Relaxed structures from a DFT study of AlH2(N(CH3)2) adsorbed on Al-terminated γ-TiAl(110)

They can include metastable forms and reference structures, such as a clean host or a free molecule. Learned potentials proposed many of the starting structures, and made any amorphous part.

A slab (Al49C2H8NTi36), relaxed in rev-vdW-DF2 with the first 48 atoms held:
96
Lattice="12.1905 0 0 -4.0635 11.2331 0 0 0 25" pbc="T T F"
Al 0 1.404 6
Al 4.064 1.404 6
Al 8.127 1.404 6
Al 0 4.212 6
Al 4.064 4.212 6
Al 8.127 4.212 6
Al 0 7.021 6
Al 4.064 7.021 6
Al 8.127 7.021 6
Al 0 9.829 6
Al 4.064 9.829 6
Al 8.127 9.829 6
Ti 2.032 0 7.404
Ti 6.095 0 7.404
Ti 10.159 0 7.404
Ti 2.032 2.808 7.404
Ti 6.095 2.808 7.404
Ti 10.159 2.808 7.404
Ti -2.032 5.617 7.404
Ti 2.032 5.617 7.404
Ti 6.095 5.617 7.404
Ti -2.032 8.425 7.404
Ti 2.032 8.425 7.404
Ti 6.095 8.425 7.404
Al 0 1.404 8.808
Al 4.064 1.404 8.808
Al 8.127 1.404 8.808
Al 0 4.212 8.808
Al 4.064 4.212 8.808
Al 8.127 4.212 8.808
Al 0 7.021 8.808
Al 4.064 7.021 8.808
Al 8.127 7.021 8.808
Al 0 9.829 8.808
Al 4.064 9.829 8.808
Al 8.127 9.829 8.808
Ti 2.032 0 10.212
Ti 6.095 0 10.212
Ti 10.159 0 10.212
Ti 2.032 2.808 10.212
Ti 6.095 2.808 10.212
Ti 10.159 2.808 10.212
Ti -2.032 5.617 10.212
Ti 2.032 5.617 10.212
Ti 6.095 5.617 10.212
Ti -2.032 8.425 10.212
Ti 2.032 8.425 10.212
Ti 6.095 8.425 10.212
Al 4.083 1.41 11.623
Al 8.116 1.414 11.635
Al -0.003 4.202 11.639
Al 4.069 4.218 11.626
Al 8.123 4.217 11.632
Al 0 7.011 11.636
Al 4.065 7.02 11.632
Al 8.128 7.033 11.63
Al 0.007 9.819 11.619
Al 4.057 9.83 11.628
Al 8.134 9.846 11.644
Al -0.005 1.403 11.667
Ti 6.082 0.009 13.033
Ti 2.069 2.798 13.042
Ti 6.114 5.64 13.03
Ti 10.139 5.618 13.046
Ti -2.023 8.426 13.029
Ti 2.046 8.408 13.032
Ti 6.079 8.451 13.049
Ti 2.108 0.013 13.065
Ti 10.089 0.02 13.071
Ti 6.074 2.82 13.059
Ti 10.12 2.806 13.077
Ti 2.032 5.597 13.05
H 2.492 1.411 14.239
Al 0.002 4.201 14.35
Al 4.1 4.243 14.339
Al 0.063 9.8 14.318
Al 8.079 9.869 14.335
Al 8.087 1.414 14.382
Al 8.107 4.229 14.366
Al 0.003 7.014 14.353
Al 4.066 7.02 14.352
Al 8.125 7.049 14.356
Al 4.033 9.831 14.359
Al -0.183 1.427 14.523
Al 4.345 1.433 14.659
Al 1.965 0.248 15.64
H 0.615 1.189 16.222
N 3.477 1.142 16.527
H 2.462 3.012 16.622
H 0.542 10.605 16.912
C 3.122 2.39 17.243
C 4.342 0.321 17.405
H 4.033 2.971 17.475
H 5.281 0.856 17.627
H 2.603 2.162 18.191
H 3.837 0.094 18.359

A slab (Al49C2H8NTi36), relaxed in rev-vdW-DF2 with the first 48 atoms held:
96
Lattice="12.1905 0 0 -4.0635 11.2331 0 0 0 25" pbc="T T F"
Al 0 1.404 6
Al 4.064 1.404 6
Al 8.127 1.404 6
Al 0 4.212 6
Al 4.064 4.212 6
Al 8.127 4.212 6
Al 0 7.021 6
Al 4.064 7.021 6
Al 8.127 7.021 6
Al 0 9.829 6
Al 4.064 9.829 6
Al 8.127 9.829 6
Ti 2.032 0 7.404
Ti 6.095 0 7.404
Ti 10.159 0 7.404
Ti 2.032 2.808 7.404
Ti 6.095 2.808 7.404
Ti 10.159 2.808 7.404
Ti -2.032 5.617 7.404
Ti 2.032 5.617 7.404
Ti 6.095 5.617 7.404
Ti -2.032 8.425 7.404
Ti 2.032 8.425 7.404
Ti 6.095 8.425 7.404
Al 0 1.404 8.808
Al 4.064 1.404 8.808
Al 8.127 1.404 8.808
Al 0 4.212 8.808
Al 4.064 4.212 8.808
Al 8.127 4.212 8.808
Al 0 7.021 8.808
Al 4.064 7.021 8.808
Al 8.127 7.021 8.808
Al 0 9.829 8.808
Al 4.064 9.829 8.808
Al 8.127 9.829 8.808
Ti 2.032 0 10.212
Ti 6.095 0 10.212
Ti 10.159 0 10.212
Ti 2.032 2.808 10.212
Ti 6.095 2.808 10.212
Ti 10.159 2.808 10.212
Ti -2.032 5.617 10.212
Ti 2.032 5.617 10.212
Ti 6.095 5.617 10.212
Ti -2.032 8.425 10.212
Ti 2.032 8.425 10.212
Ti 6.095 8.425 10.212
Al 0.002 1.407 11.632
Al 4.063 1.399 11.622
Al 8.129 1.419 11.645
Al 0.011 4.219 11.647
Al 4.058 4.217 11.642
Al 0.002 7.015 11.636
Al 4.064 7.021 11.626
Al 8.124 7.007 11.638
Al -0.004 9.825 11.63
Al 4.071 9.836 11.63
Al 8.124 9.825 11.631
Al 8.124 4.203 11.656
Ti 6.107 0 13.035
Ti 10.158 0.013 13.044
Ti 2.051 2.808 13.022
Ti -2.05 8.409 13.045
Ti 2.038 8.437 13.011
Ti 6.107 8.421 13.04
Ti -2.04 11.223 13.026
Ti 6.034 2.813 13.086
Ti 10.208 2.822 13.1
Ti 2.05 5.624 13.083
Ti 6.074 5.597 13.066
Ti 10.162 5.597 13.076
Al 4.055 1.359 14.332
Al -0.015 7.04 14.342
Al 4.069 7.049 14.322
Al -0.004 9.816 14.346
Al 0.021 1.386 14.358
Al 8.124 1.417 14.363
Al 8.107 4.2 14.391
Al 8.117 7.003 14.37
Al 4.071 9.832 14.354
Al 8.125 9.824 14.354
Al -0.012 4.196 14.56
Al 4.073 4.18 14.596
Al 1.926 5.438 15.907
H 0.549 4.319 16.214
N 3.483 4.35 16.5
H 2.381 2.535 16.582
H 4.707 6.054 16.881
H 1.647 6.517 17.067
C 3.101 3.102 17.191
H 3.987 2.465 17.368
C 4.415 5.107 17.363
H 5.336 4.524 17.541
H 2.636 3.326 18.167
H 3.946 5.345 18.333

A slab (Al49C2H8NTi36), relaxed in rev-vdW-DF2 with the first 48 atoms held:
96
Lattice="12.1905 0 0 -4.0635 11.2331 0 0 0 25" pbc="T T F"
Al 0 1.404 6
Al 4.064 1.404 6
Al 8.127 1.404 6
Al 0 4.212 6
Al 4.064 4.212 6
Al 8.127 4.212 6
Al 0 7.021 6
Al 4.064 7.021 6
Al 8.127 7.021 6
Al 0 9.829 6
Al 4.064 9.829 6
Al 8.127 9.829 6
Ti 2.032 0 7.404
Ti 6.095 0 7.404
Ti 10.159 0 7.404
Ti 2.032 2.808 7.404
Ti 6.095 2.808 7.404
Ti 10.159 2.808 7.404
Ti -2.032 5.617 7.404
Ti 2.032 5.617 7.404
Ti 6.095 5.617 7.404
Ti -2.032 8.425 7.404
Ti 2.032 8.425 7.404
Ti 6.095 8.425 7.404
Al 0 1.404 8.808
Al 4.064 1.404 8.808
Al 8.127 1.404 8.808
Al 0 4.212 8.808
Al 4.064 4.212 8.808
Al 8.127 4.212 8.808
Al 0 7.021 8.808
Al 4.064 7.021 8.808
Al 8.127 7.021 8.808
Al 0 9.829 8.808
Al 4.064 9.829 8.808
Al 8.127 9.829 8.808
Ti 2.032 0 10.212
Ti 6.095 0 10.212
Ti 10.159 0 10.212
Ti 2.032 2.808 10.212
Ti 6.095 2.808 10.212
Ti 10.159 2.808 10.212
Ti -2.032 5.617 10.212
Ti 2.032 5.617 10.212
Ti 6.095 5.617 10.212
Ti -2.032 8.425 10.212
Ti 2.032 8.425 10.212
Ti 6.095 8.425 10.212
Al 0.003 1.4 11.642
Al 4.069 1.408 11.633
Al 8.122 1.395 11.638
Al -0.005 4.206 11.633
Al 4.067 4.218 11.628
Al 8.128 4.208 11.631
Al -0.005 7.015 11.625
Al 4.066 7.026 11.633
Al 8.13 7.028 11.636
Al 0.006 9.831 11.644
Al 4.055 9.831 11.641
Al 8.134 9.83 11.645
Ti 6.118 2.807 13.035
Ti 2.029 5.617 13.03
Ti 6.112 5.618 13.037
Ti 10.143 5.61 13.035
Ti 2.019 8.419 13.033
Ti 2.059 -0.001 13.064
Ti 6.06 0.007 13.096
Ti 2.033 2.816 13.055
Ti 10.145 2.796 13.057
Ti -2.004 8.428 13.064
Ti 6.092 8.435 13.062
Ti 6.094 11.228 13.07
Al 4.066 4.24 14.338
Al -0.013 6.982 14.333
Al 0.014 1.402 14.374
Al 8.134 1.396 14.384
Al -0.004 4.207 14.354
Al 8.127 4.211 14.373
Al 4.067 7.021 14.352
Al 8.134 7.027 14.361
Al 4.048 9.828 14.367
Al 8.155 9.832 14.378
Al 3.977 1.488 14.463
Al -0.043 9.778 14.562
Al 5.775 0.245 15.914
H 4.48 1.439 16.13
H 2.049 8.588 16.493
N 0.473 10.016 16.475
H -1.245 11.209 16.872
H 6.78 0.599 17.119
C 1.199 8.903 17.117
H 0.537 8.027 17.255
C -0.65 10.419 17.349
H -1.313 9.555 17.536
H 1.579 9.21 18.107
H -0.278 10.792 18.32

A slab (Al49C2H8NTi36), relaxed in rev-vdW-DF2 with the first 48 atoms held:
96
Lattice="12.1905 0 0 -4.0635 11.2331 0 0 0 25" pbc="T T F"
Al 0 1.404 6
Al 4.064 1.404 6
Al 8.127 1.404 6
Al 0 4.212 6
Al 4.064 4.212 6
Al 8.127 4.212 6
Al 0 7.021 6
Al 4.064 7.021 6
Al 8.127 7.021 6
Al 0 9.829 6
Al 4.064 9.829 6
Al 8.127 9.829 6
Ti 2.032 0 7.404
Ti 6.095 0 7.404
Ti 10.159 0 7.404
Ti 2.032 2.808 7.404
Ti 6.095 2.808 7.404
Ti 10.159 2.808 7.404
Ti -2.032 5.617 7.404
Ti 2.032 5.617 7.404
Ti 6.095 5.617 7.404
Ti -2.032 8.425 7.404
Ti 2.032 8.425 7.404
Ti 6.095 8.425 7.404
Al 0 1.404 8.808
Al 4.064 1.404 8.808
Al 8.127 1.404 8.808
Al 0 4.212 8.808
Al 4.064 4.212 8.808
Al 8.127 4.212 8.808
Al 0 7.021 8.808
Al 4.064 7.021 8.808
Al 8.127 7.021 8.808
Al 0 9.829 8.808
Al 4.064 9.829 8.808
Al 8.127 9.829 8.808
Ti 2.032 0 10.212
Ti 6.095 0 10.212
Ti 10.159 0 10.212
Ti 2.032 2.808 10.212
Ti 6.095 2.808 10.212
Ti 10.159 2.808 10.212
Ti -2.032 5.617 10.212
Ti 2.032 5.617 10.212
Ti 6.095 5.617 10.212
Ti -2.032 8.425 10.212
Ti 2.032 8.425 10.212
Ti 6.095 8.425 10.212
Al 0.004 1.426 11.633
Al 4.063 1.401 11.633
Al 8.126 1.391 11.628
Al 0.007 4.234 11.649
Al 4.066 4.22 11.631
Al 8.123 4.205 11.619
Al 8.122 7.021 11.619
Al 0.002 9.813 11.643
Al 4.061 9.82 11.628
Al 8.126 9.849 11.616
Al -0.006 7.014 11.674
Al 4.072 7.016 11.665
Ti 2.019 0.02 13.033
Ti 10.18 0.019 13.031
Ti 2.044 2.837 13.032
Ti 6.119 2.774 13.018
Ti 10.128 2.811 13.04
Ti 6.116 5.609 13.029
Ti -2.101 8.447 13.038
Ti 6.135 8.449 13.028
Ti 2.023 11.197 13.044
Ti 10.099 5.614 13.061
Ti 2.056 8.383 13.112
Ti 2.078 5.646 13.255
Al -0.06 4.217 14.337
Al 4.162 4.169 14.316
Al -0.024 9.813 14.346
Al 4.097 9.83 14.313
Al 0.007 1.439 14.352
Al 4.059 1.398 14.351
Al 8.127 1.375 14.355
Al 8.103 4.193 14.359
Al 8.099 7.028 14.377
Al 8.12 9.867 14.363
Al -0.327 7.067 14.519
Al 4.396 7.054 14.592
H 1.934 5.353 15.083
Al 1.987 7.093 15.527
H 0.436 7.017 16.271
N 3.613 7.05 16.567
H 3.562 4.933 16.803
H 3.725 9.156 16.852
C 3.883 5.83 17.355
C 3.984 8.224 17.38
H 4.963 5.737 17.569
H 5.069 8.232 17.583
H 3.336 5.854 18.314
H 3.445 8.219 18.343

A slab (Al49C2H8NTi36), relaxed in rev-vdW-DF2 with the first 48 atoms held:
96
Lattice="12.1905 0 0 -4.0635 11.2331 0 0 0 25" pbc="T T F"
Al 0 1.404 6
Al 4.064 1.404 6
Al 8.127 1.404 6
Al 0 4.212 6
Al 4.064 4.212 6
Al 8.127 4.212 6
Al 0 7.021 6
Al 4.064 7.021 6
Al 8.127 7.021 6
Al 0 9.829 6
Al 4.064 9.829 6
Al 8.127 9.829 6
Ti 2.032 0 7.404
Ti 6.095 0 7.404
Ti 10.159 0 7.404
Ti 2.032 2.808 7.404
Ti 6.095 2.808 7.404
Ti 10.159 2.808 7.404
Ti -2.032 5.617 7.404
Ti 2.032 5.617 7.404
Ti 6.095 5.617 7.404
Ti -2.032 8.425 7.404
Ti 2.032 8.425 7.404
Ti 6.095 8.425 7.404
Al 0 1.404 8.808
Al 4.064 1.404 8.808
Al 8.127 1.404 8.808
Al 0 4.212 8.808
Al 4.064 4.212 8.808
Al 8.127 4.212 8.808
Al 0 7.021 8.808
Al 4.064 7.021 8.808
Al 8.127 7.021 8.808
Al 0 9.829 8.808
Al 4.064 9.829 8.808
Al 8.127 9.829 8.808
Ti 2.032 0 10.212
Ti 6.095 0 10.212
Ti 10.159 0 10.212
Ti 2.032 2.808 10.212
Ti 6.095 2.808 10.212
Ti 10.159 2.808 10.212
Ti -2.032 5.617 10.212
Ti 2.032 5.617 10.212
Ti 6.095 5.617 10.212
Ti -2.032 8.425 10.212
Ti 2.032 8.425 10.212
Ti 6.095 8.425 10.212
Al -0.001 1.422 11.64
Al 4.064 1.396 11.633
Al 8.128 1.405 11.632
Al 4.065 4.206 11.636
Al 8.126 4.21 11.64
Al 4.063 7.021 11.64
Al 8.124 7.022 11.616
Al 0.003 9.815 11.642
Al 4.061 9.832 11.632
Al 8.131 9.838 11.626
Al 0 4.218 11.66
Al 0.006 7.013 11.655
Ti 10.178 0.017 13.029
Ti 6.115 2.803 13.029
Ti 6.092 5.606 13.015
Ti 6.093 8.443 12.986
Ti -2.044 11.231 13.039
Ti 2.029 11.222 13.041
Ti 2.055 2.815 13.073
Ti 10.112 2.833 13.098
Ti 2.082 5.618 13.096
Ti 10.116 5.609 13.082
Ti -2.045 8.412 13.051
Ti 2.07 8.408 13.091
Al 4.068 1.375 14.347
Al 8.126 1.383 14.35
Al 8.088 7.046 14.307
Al 0 1.421 14.361
Al -0.002 4.223 14.385
Al 0.001 7.01 14.372
Al -0.006 9.812 14.357
Al 4.093 9.839 14.357
Al 8.113 9.83 14.352
Al 3.983 4.143 14.499
Al 4.097 7.047 14.513
Al 8.12 4.213 14.605
Al 5.878 5.42 15.694
H 4.569 4.33 16.163
H 4.908 6.714 16.281
N 7.408 4.535 16.538
H 6.39 2.67 16.664
H 8.562 6.296 16.879
C 7.066 3.292 17.267
C 8.301 5.353 17.385
H 7.982 2.709 17.474
H 9.242 4.812 17.588
H 6.574 3.523 18.227
H 7.818 5.597 18.347
